Relaxed structures: P-6m2 WN(0001) on Pnma Ni2Si(001)

10 cells of WN(0001) on 4 of Ni2Si(001), with [10-10] along [100]; the film is strained by +4.0% and −0.3% in the plane and −1.2% along its normal. The learned potential PET-MAD placed the film on the substrate, for up to three pairs of terminations. DFT then relaxed up to 6 Å on each side of the interface, with the rest of the substrate held and the rest of the film rigid, and the same atoms of each slab alone.

The interface (40 N, 64 Ni, 32 Si and 40 W atoms), relaxed in r2SCAN+rVV10:
176
Lattice="0 4.9128 0 -14.7919 0 0 0 0 38.4" pbc="T T F"
Ni -13.867 1.605 6.967
Ni -10.169 1.605 6.967
Ni -6.471 1.605 6.967
Ni -2.773 1.605 6.967
Si -13.867 3.96 7.176
Si -10.169 3.96 7.176
Si -6.471 3.96 7.176
Si -2.773 3.96 7.176
Ni -12.019 0.251 7.905
Ni -8.322 0.251 7.905
Ni -4.624 0.251 7.905
Ni -0.926 0.251 7.905
Ni -12.019 2.745 8.269
Ni -8.321 2.745 8.269
Ni -4.623 2.745 8.269
Ni -0.925 2.745 8.269
Si -13.866 1.534 9.135
Si -10.168 1.534 9.135
Si -6.47 1.534 9.135
Si -2.772 1.534 9.135
Ni -13.868 4.099 9.475
Ni -10.17 4.099 9.475
Ni -6.472 4.099 9.475
Ni -2.774 4.099 9.475
Ni -12.017 0.856 10.307
Ni -8.319 0.856 10.307
Ni -4.621 0.856 10.307
Ni -0.923 0.856 10.307
Si -12.017 3.449 10.638
Si -8.319 3.449 10.638
Si -4.621 3.449 10.638
Si -0.923 3.449 10.638
Ni -13.867 2.253 11.36
Ni -10.169 2.253 11.36
Ni -6.471 2.253 11.36
Ni -2.773 2.253 11.36
Ni -13.867 4.702 11.922
Ni -10.169 4.702 11.922
Ni -6.471 4.702 11.922
Ni -2.773 4.702 11.922
Si -12.018 1.026 12.569
Si -8.32 1.026 12.569
Si -4.622 1.026 12.569
Si -0.924 1.026 12.569
Ni -12.018 3.296 12.949
Ni -8.32 3.296 12.949
Ni -4.622 3.296 12.949
Ni -0.924 3.296 12.949
Ni -13.867 1.616 13.786
Ni -10.169 1.616 13.786
Ni -6.471 1.616 13.786
Ni -2.773 1.616 13.786
Si -13.867 3.886 14.166
Si -10.169 3.886 14.166
Si -6.471 3.886 14.166
Si -2.773 3.886 14.166
Ni -12.026 0.22 14.835
Ni -8.322 0.214 14.796
Ni -4.621 0.214 14.795
Ni -0.917 0.22 14.835
Ni -12.037 2.668 15.434
Ni -8.331 2.656 15.385
Ni -4.616 2.656 15.384
Ni -0.909 2.668 15.434
Si -13.869 1.428 16.097
Si -10.188 1.433 16.095
Si -2.758 1.432 16.094
Si -6.474 1.453 16.068
Ni -10.169 4.08 16.416
Ni -6.474 4.083 16.398
Ni -2.777 4.079 16.415
Ni -13.869 4.093 16.517
Ni -8.304 0.864 17.272
Ni -4.645 0.863 17.27
Ni -12.036 0.855 17.375
Ni -0.91 0.856 17.375
Si -8.303 3.445 17.589
Si -4.645 3.445 17.588
Si -11.997 3.468 17.647
Si -0.949 3.468 17.646
Ni -10.125 2.201 18.328
Ni -6.474 2.206 18.342
Ni -2.822 2.201 18.325
Ni -13.869 2.302 18.441
Ni -10.018 4.685 18.806
Ni -6.476 4.665 18.788
Ni -2.935 4.686 18.803
Ni -13.873 4.725 19.343
Si -8.214 0.92 19.638
Si -4.739 0.922 19.636
Si -11.771 0.899 19.703
Si -1.184 0.899 19.704
Ni -11.733 3.304 19.857
Ni -8.253 3.32 19.857
Ni -4.696 3.322 19.858
Ni -1.217 3.304 19.854
W -13.874 2.087 20.899
W -9.723 4.625 21.513
W -6.478 4.592 21.49
W -3.219 4.636 21.499
W -12.567 4.54 21.841
W -0.387 4.542 21.842
W -11.058 2.037 21.884
W -8.023 1.961 21.862
W -4.934 1.962 21.861
W -1.896 2.042 21.883
N -9.477 1.212 23.193
N -6.479 1.201 23.174
N -3.482 1.212 23.19
N -10.922 3.755 23.238
N -2.038 3.756 23.238
N -7.954 3.701 23.262
N -5.013 3.698 23.267
N -12.399 1.275 23.361
N -0.559 1.276 23.361
N -13.875 3.729 23.374
W -13.876 2.064 24.606
W -10.917 2.061 24.631
W -7.957 2.058 24.605
W -5.005 2.058 24.606
W -2.044 2.062 24.63
W -12.383 4.525 24.647
W -9.428 4.491 24.56
W -6.482 4.48 24.556
W -3.534 4.491 24.558
W -0.578 4.526 24.647
N -9.433 1.243 26.006
N -6.48 1.237 26.003
N -3.526 1.243 26.006
N -10.905 3.706 26.042
N -7.955 3.7 26.034
N -5.005 3.7 26.035
N -2.053 3.706 26.042
N -12.382 1.252 26.06
N -0.577 1.252 26.059
N -13.875 3.714 26.057
W -13.875 2.049 27.439
W -10.916 2.049 27.439
W -7.958 2.049 27.439
W -5 2.049 27.439
W -2.041 2.049 27.439
W -12.396 4.505 27.439
W -9.437 4.505 27.439
W -6.479 4.505 27.439
W -3.52 4.505 27.439
W -0.562 4.505 27.439
N -12.394 1.254 28.778
N -9.436 1.254 28.778
N -6.477 1.254 28.778
N -3.519 1.254 28.778
N -0.561 1.254 28.778
N -13.873 3.71 28.778
N -10.915 3.71 28.778
N -7.957 3.71 28.778
N -4.998 3.71 28.778
N -2.04 3.71 28.778
W -13.868 2.114 30.332
W -10.91 2.114 30.332
W -7.951 2.114 30.332
W -4.993 2.114 30.332
W -2.034 2.114 30.332
W -12.389 4.571 30.332
W -9.43 4.571 30.332
W -6.472 4.571 30.332
W -3.514 4.571 30.332
W -0.555 4.571 30.332
N -12.386 1.34 31.431
N -9.428 1.34 31.431
N -6.47 1.34 31.431
N -3.511 1.34 31.431
N -0.553 1.34 31.431
N -13.865 3.796 31.431
N -10.907 3.796 31.431
N -7.949 3.796 31.431
N -4.99 3.796 31.431
N -2.032 3.796 31.431

The strained slab of P-6m2 WN(0001) alone (40 N and 40 W atoms), relaxed in r2SCAN+rVV10:
80
Lattice="0 4.9128 0 -14.7919 0 0 0 0 23.04" pbc="T T F"
W -13.9 2.03 6.727
W -10.942 2.029 6.727
W -7.983 2.029 6.727
W -5.025 2.029 6.727
W -2.067 2.029 6.727
W -12.421 4.485 6.727
W -9.463 4.486 6.727
W -6.505 4.486 6.727
W -3.547 4.485 6.727
W -0.588 4.485 6.728
N -12.421 1.269 8.113
N -9.462 1.268 8.112
N -6.504 1.268 8.112
N -3.546 1.268 8.112
N -0.587 1.269 8.113
N -13.9 3.725 8.112
N -10.941 3.725 8.112
N -7.983 3.725 8.113
N -5.025 3.725 8.112
N -2.066 3.725 8.112
W -13.901 2.059 9.486
W -10.943 2.059 9.486
W -7.984 2.059 9.486
W -5.026 2.059 9.486
W -2.067 2.059 9.486
W -12.421 4.516 9.486
W -9.463 4.516 9.486
W -6.505 4.516 9.486
W -3.546 4.516 9.486
W -0.588 4.516 9.486
N -12.422 1.252 10.934
N -9.464 1.252 10.934
N -6.506 1.252 10.934
N -3.547 1.252 10.934
N -0.589 1.252 10.934
N -13.902 3.708 10.934
N -10.943 3.708 10.934
N -7.985 3.708 10.934
N -5.027 3.708 10.934
N -2.068 3.708 10.934
W -13.902 2.048 12.335
W -10.944 2.048 12.335
W -7.986 2.048 12.335
W -5.027 2.048 12.335
W -2.069 2.048 12.335
W -12.423 4.505 12.335
W -9.465 4.505 12.335
W -6.506 4.505 12.335
W -3.548 4.505 12.335
W -0.59 4.505 12.335
N -12.422 1.253 13.673
N -9.463 1.253 13.673
N -6.505 1.253 13.673
N -3.547 1.253 13.673
N -0.588 1.253 13.673
N -13.901 3.709 13.673
N -10.943 3.709 13.673
N -7.984 3.709 13.673
N -5.026 3.709 13.673
N -2.067 3.709 13.673
W -13.896 2.114 15.227
W -10.937 2.114 15.227
W -7.979 2.114 15.227
W -5.021 2.114 15.227
W -2.062 2.114 15.227
W -12.416 4.57 15.227
W -9.458 4.57 15.227
W -6.5 4.57 15.227
W -3.541 4.57 15.227
W -0.583 4.57 15.227
N -12.414 1.339 16.326
N -9.456 1.339 16.326
N -6.497 1.339 16.326
N -3.539 1.339 16.326
N -0.581 1.339 16.326
N -13.893 3.796 16.326
N -10.935 3.796 16.326
N -7.976 3.796 16.326
N -5.018 3.796 16.326
N -2.06 3.796 16.326

The interface (40 N, 64 Ni, 32 Si and 40 W atoms), relaxed in r2SCAN+rVV10:
176
Lattice="0 4.9128 0 -14.7919 0 0 0 0 38.4" pbc="T T F"
Ni -12.018 0.114 6.907
Ni -8.32 0.114 6.907
Ni -4.622 0.114 6.907
Ni -0.924 0.114 6.907
Ni -12.019 2.608 7.366
Ni -8.321 2.608 7.366
Ni -4.623 2.608 7.366
Ni -0.925 2.608 7.366
Si -13.868 1.34 7.681
Si -10.17 1.34 7.681
Si -6.472 1.34 7.681
Si -2.774 1.34 7.681
Ni -13.867 4.005 8.226
Ni -10.169 4.005 8.226
Ni -6.471 4.005 8.226
Ni -2.774 4.005 8.226
Ni -12.019 0.775 9.16
Ni -8.321 0.775 9.16
Ni -4.623 0.775 9.16
Ni -0.925 0.775 9.16
Si -12.017 3.423 9.472
Si -8.319 3.423 9.472
Si -4.622 3.423 9.472
Si -0.923 3.423 9.472
Ni -13.867 2.183 10.124
Ni -10.169 2.183 10.124
Ni -6.471 2.183 10.124
Ni -2.773 2.183 10.124
Ni -13.869 4.636 10.712
Ni -10.171 4.636 10.712
Ni -6.473 4.636 10.712
Ni -2.775 4.636 10.712
Si -12.018 0.968 11.39
Si -8.32 0.968 11.39
Si -4.622 0.968 11.39
Si -0.924 0.968 11.39
Ni -12.019 3.257 11.753
Ni -8.321 3.257 11.753
Ni -4.623 3.257 11.753
Ni -0.925 3.257 11.753
Ni -13.867 1.616 12.583
Ni -10.169 1.616 12.583
Ni -6.471 1.616 12.583
Ni -2.773 1.616 12.583
Si -13.867 3.886 12.963
Si -10.169 3.886 12.963
Si -6.471 3.886 12.963
Si -2.773 3.886 12.963
Ni -12.018 0.21 13.61
Ni -8.32 0.21 13.61
Ni -4.622 0.21 13.61
Ni -0.924 0.21 13.61
Ni -12.018 2.667 14.218
Ni -8.32 2.667 14.218
Ni -4.622 2.667 14.218
Ni -0.924 2.667 14.218
Si -13.866 1.42 14.843
Si -2.776 1.421 14.843
Si -10.152 1.428 14.882
Si -6.49 1.428 14.882
Ni -13.859 4.073 15.22
Ni -2.783 4.073 15.22
Ni -10.13 4.056 15.272
Ni -6.512 4.056 15.272
Ni -0.925 0.827 16.048
Ni -12.017 0.833 16.054
Ni -4.625 0.833 16.054
Ni -8.321 0.82 16.154
Si -0.925 3.484 16.427
Si -12.009 3.483 16.453
Si -4.633 3.483 16.453
Si -8.321 3.477 16.653
Ni -13.883 2.235 17.051
Ni -10.171 2.24 17.15
Ni -6.471 2.24 17.149
Ni -2.76 2.235 17.052
Ni -13.909 4.709 17.657
Ni -2.735 4.709 17.657
Ni -10.176 4.705 17.758
Ni -6.466 4.705 17.756
Si -12.105 0.981 18.321
Si -4.539 0.981 18.322
Si -0.926 1.01 18.317
Si -8.321 1.162 18.408
Ni -12.175 3.244 18.722
Ni -4.47 3.244 18.723
Ni -0.926 3.247 18.717
Ni -8.324 3.179 19.502
Ni -13.957 1.623 19.588
Ni -2.688 1.624 19.588
Ni -10.481 1.667 19.682
Ni -6.166 1.667 19.682
Si -13.972 4.084 19.858
Si -10.492 4.107 19.903
Si -6.155 4.107 19.902
Si -2.673 4.084 19.858
W -8.325 0.642 20.805
W -0.927 2.783 21.469
W -12.458 2.841 21.56
W -4.19 2.84 21.56
W -11.141 0.532 21.922
W -5.51 0.531 21.922
W -14.183 0.577 21.895
W -2.466 0.578 21.895
W -9.617 2.898 21.896
W -7.031 2.898 21.896
N -12.715 1.343 23.231
N -3.936 1.342 23.232
N -0.929 1.335 23.238
N -11.282 3.737 23.289
N -5.369 3.737 23.289
N -14.245 3.798 23.334
N -2.407 3.798 23.335
N -9.804 1.305 23.431
N -6.848 1.305 23.43
N -8.326 3.755 23.445
W -12.768 2.99 24.602
W -3.884 2.99 24.603
W -0.93 3.003 24.59
W -14.249 0.51 24.659
W -11.291 0.512 24.682
W -8.326 0.509 24.659
W -5.362 0.512 24.682
W -2.403 0.51 24.659
W -9.815 2.967 24.703
W -6.837 2.967 24.703
N -12.767 1.33 26.062
N -9.813 1.322 26.116
N -6.826 1.322 26.116
N -3.875 1.33 26.062
N -0.925 1.338 26.064
N -14.238 3.783 26.082
N -11.296 3.779 26.087
N -8.32 3.779 26.109
N -5.345 3.779 26.086
N -2.401 3.783 26.082
W -14.232 0.53 27.49
W -11.273 0.53 27.49
W -8.315 0.53 27.49
W -5.356 0.53 27.49
W -2.398 0.53 27.49
W -12.752 2.986 27.49
W -9.794 2.986 27.49
W -6.836 2.986 27.49
W -3.877 2.986 27.49
W -0.919 2.986 27.49
N -12.751 1.325 28.829
N -9.793 1.325 28.829
N -6.834 1.325 28.829
N -3.876 1.325 28.829
N -0.917 1.325 28.829
N -14.23 3.782 28.829
N -11.272 3.782 28.829
N -8.313 3.782 28.829
N -5.355 3.782 28.829
N -2.397 3.782 28.829
W -14.225 0.464 30.383
W -11.266 0.464 30.383
W -8.308 0.464 30.383
W -5.35 0.464 30.383
W -2.391 0.464 30.383
W -12.746 2.921 30.383
W -9.787 2.921 30.383
W -6.829 2.921 30.383
W -3.87 2.921 30.383
W -0.912 2.921 30.383
N -12.743 1.239 31.482
N -9.785 1.239 31.482
N -6.826 1.239 31.482
N -3.868 1.239 31.482
N -0.91 1.239 31.482
N -14.222 3.695 31.482
N -11.264 3.695 31.482
N -8.306 3.695 31.482
N -5.347 3.695 31.482
N -2.389 3.695 31.482

The interface (40 N, 64 Ni, 32 Si and 40 W atoms), relaxed in r2SCAN+rVV10:
176
Lattice="0 4.9128 0 -14.7919 0 0 0 0 38.4" pbc="T T F"
Ni -13.869 4.707 6.952
Ni -10.171 4.707 6.952
Ni -6.473 4.707 6.952
Ni -2.775 4.707 6.952
Si -12.019 0.964 7.436
Si -8.322 0.964 7.436
Si -4.623 0.964 7.436
Si -0.926 0.964 7.436
Ni -12.021 3.278 7.815
Ni -8.323 3.278 7.815
Ni -4.625 3.278 7.815
Ni -0.927 3.278 7.815
Ni -13.869 1.688 8.609
Ni -10.171 1.688 8.609
Ni -6.473 1.688 8.609
Ni -2.775 1.688 8.609
Si -13.868 3.917 9.035
Si -10.17 3.917 9.035
Si -6.472 3.917 9.035
Si -2.774 3.917 9.035
Ni -12.021 0.258 9.724
Ni -8.323 0.258 9.724
Ni -4.625 0.258 9.724
Ni -0.927 0.258 9.724
Ni -12.019 2.707 10.276
Ni -8.322 2.707 10.276
Ni -4.624 2.707 10.276
Ni -0.926 2.707 10.276
Si -13.868 1.476 10.914
Si -10.17 1.476 10.914
Si -6.472 1.476 10.914
Si -2.774 1.476 10.914
Ni -13.869 4.104 11.308
Ni -10.171 4.104 11.308
Ni -6.473 4.104 11.308
Ni -2.775 4.104 11.308
Ni -12.018 0.84 12.141
Ni -8.32 0.84 12.141
Ni -4.622 0.84 12.141
Ni -0.924 0.84 12.141
Si -12.018 3.483 12.521
Si -8.32 3.483 12.521
Si -4.622 3.483 12.521
Si -0.924 3.483 12.521
Ni -13.867 2.246 13.168
Ni -10.169 2.246 13.168
Ni -6.471 2.246 13.168
Ni -2.773 2.246 13.168
Ni -13.867 4.702 13.776
Ni -10.169 4.702 13.776
Ni -6.471 4.702 13.776
Ni -2.773 4.702 13.776
Si -12.018 1.026 14.422
Si -8.32 1.026 14.422
Si -4.622 1.026 14.422
Si -0.924 1.026 14.422
Ni -12.007 3.303 14.819
Ni -8.322 3.296 14.814
Ni -4.635 3.302 14.818
Ni -0.925 3.301 14.804
Ni -13.87 1.647 15.594
Ni -2.771 1.646 15.594
Ni -10.159 1.634 15.675
Ni -6.482 1.633 15.674
Si -13.857 3.893 16.026
Si -10.156 3.942 15.988
Si -6.488 3.941 15.985
Si -2.785 3.891 16.026
Ni -0.926 0.204 16.627
Ni -12.049 0.285 16.683
Ni -4.593 0.28 16.68
Ni -8.32 0.321 16.852
Ni -0.927 2.642 17.269
Ni -12.059 2.709 17.319
Ni -4.585 2.702 17.315
Ni -8.321 2.765 17.299
Si -13.842 1.357 17.814
Si -2.803 1.356 17.815
Si -10.168 1.569 18.005
Si -6.48 1.559 18.004
Ni -10.313 4.272 18.178
Ni -6.327 4.261 18.175
Ni -13.893 4.12 18.313
Ni -2.757 4.117 18.312
Ni -0.929 0.764 19.126
Si -8.319 3.925 19.218
Ni -11.904 0.888 19.481
Ni -4.74 0.884 19.473
Si -0.93 3.422 19.521
Ni -8.333 1.181 19.618
Si -12.161 3.488 19.611
Si -4.489 3.486 19.611
Ni -13.951 2.174 19.863
Ni -2.7 2.173 19.866
Ni -10.119 2.776 19.989
Ni -6.529 2.763 19.987
W -14.104 4.73 21.016
W -2.549 4.73 21.018
W -8.328 4.073 21.705
W -0.931 1.836 21.751
W -5.394 4.221 21.85
W -9.79 1.544 21.922
W -6.873 1.542 21.923
W -12.627 1.799 21.883
W -4.035 1.798 21.879
W -11.265 4.221 21.852
N -14.219 0.906 23.192
N -2.441 0.905 23.188
N -8.331 0.813 23.306
N -11.272 0.905 23.344
N -5.389 0.905 23.342
N -9.777 3.321 23.28
N -6.883 3.323 23.279
N -0.934 3.31 23.376
N -12.722 3.377 23.367
N -3.94 3.377 23.365
W -0.935 1.683 24.613
W -14.248 4.154 24.553
W -2.414 4.154 24.551
W -12.796 1.702 24.657
W -9.789 1.686 24.686
W -6.872 1.687 24.685
W -3.864 1.701 24.655
W -11.259 4.109 24.664
W -8.331 4.084 24.652
W -5.402 4.109 24.662
N -14.248 0.868 26.04
N -2.415 0.868 26.04
N -11.29 0.869 26.078
N -8.331 0.852 26.083
N -5.372 0.869 26.077
N -12.777 3.332 26.084
N -9.813 3.326 26.086
N -6.85 3.326 26.086
N -3.886 3.332 26.084
N -0.936 3.317 26.077
W -12.77 1.664 27.476
W -9.812 1.664 27.476
W -6.854 1.664 27.476
W -3.895 1.664 27.476
W -0.937 1.664 27.476
W -14.249 4.12 27.476
W -11.291 4.12 27.476
W -8.333 4.12 27.476
W -5.374 4.12 27.476
W -2.416 4.12 27.476
N -14.248 0.869 28.815
N -11.29 0.869 28.815
N -8.331 0.869 28.815
N -5.373 0.869 28.815
N -2.414 0.869 28.815
N -12.769 3.325 28.815
N -9.81 3.325 28.815
N -6.852 3.325 28.815
N -3.894 3.325 28.815
N -0.935 3.325 28.815
W -12.763 1.729 30.369
W -9.805 1.729 30.369
W -6.847 1.729 30.369
W -3.888 1.729 30.369
W -0.93 1.729 30.369
W -14.243 4.186 30.369
W -11.284 4.186 30.369
W -8.326 4.186 30.369
W -5.368 4.186 30.369
W -2.409 4.186 30.369
N -14.24 0.955 31.468
N -11.282 0.955 31.468
N -8.323 0.955 31.468
N -5.365 0.955 31.468
N -2.407 0.955 31.468
N -12.761 3.412 31.468
N -9.803 3.412 31.468
N -6.844 3.412 31.468
N -3.886 3.412 31.468
N -0.927 3.412 31.468
